Relaxed surfaces of SrNb2Se4 (Pbcm)

Miller indices refer to the conventional cell with roughly a = 6.1 Å, b = 15.5 Å, c = 7.1 Å. A slab's termination, or an adsorbate's site, needn't be the most stable one. Unless it was free, the lattice is the bulk crystal's, which may come from another functional.

A (010) slab (8 Nb, 16 Se and 4 Sr atoms), relaxed in r2SCAN:
28
Lattice="6.1382 0 0 0 7.0738 0 0 0 30.8949" pbc="T T F"
Sr 5.103 1.768 8.098
Se 2.966 1.768 9.91
Se 0.019 3.607 9.932
Se 3.056 5.305 9.876
Se 0.019 7.003 9.932
Nb 4.06 3.558 11.533
Nb 4.06 7.052 11.533
Nb 0.99 1.768 11.561
Nb 1.053 5.305 11.566
Se 3.089 1.768 13.173
Se 6.114 3.54 13.207
Se 3.029 5.305 13.204
Se 6.114 7.071 13.207
Sr 4.993 5.305 15.442
Sr 1.146 1.768 15.453
Se 0.024 0.003 17.688
Se 3.109 1.768 17.691
Se 0.024 3.534 17.688
Se 3.05 5.305 17.722
Nb 5.085 1.768 19.329
Nb 5.149 5.305 19.334
Nb 2.078 0.022 19.362
Nb 2.078 3.515 19.362
Se 6.119 0.07 20.963
Se 3.083 1.768 21.019
Se 6.119 3.466 20.963
Se 3.172 5.305 20.985
Sr 1.035 5.305 22.797

A (010) slab (8 Nb, 16 Se and 4 Sr atoms), relaxed in r2SCAN with the first 10 atoms held:
28
Lattice="6.1382 0 0 0 7.0738 0 0 0 28.7347" pbc="T T F"
Sr 1.146 5.305 13.219
Sr 4.992 1.768 13.265
Se 0.017 0.007 15.482
Se 3.035 1.768 15.49
Se 0.017 3.53 15.482
Se 3.127 5.305 15.47
Nb 4.092 0 17.127
Nb 1.055 1.768 17.144
Nb 4.092 3.537 17.127
Nb 1.055 5.305 17.11
Se 3.086 5.305 7.746
Se 0.009 0.008 7.775
Se 3.061 1.768 7.76
Se 0.009 3.529 7.775
Nb 5.085 1.768 9.38
Nb 2.073 3.557 9.377
Nb 5.113 5.305 9.368
Nb 2.073 7.054 9.377
Se 0.003 0.005 11.034
Se 3.021 1.768 11.033
Se 0.003 3.532 11.034
Se 3.136 5.305 11.04
Se 3.133 1.768 18.787
Se 0.017 3.542 18.779
Se 3.026 5.305 18.768
Se 0.017 7.069 18.779
Sr 4.967 5.305 20.918
Sr 1.193 1.768 20.991
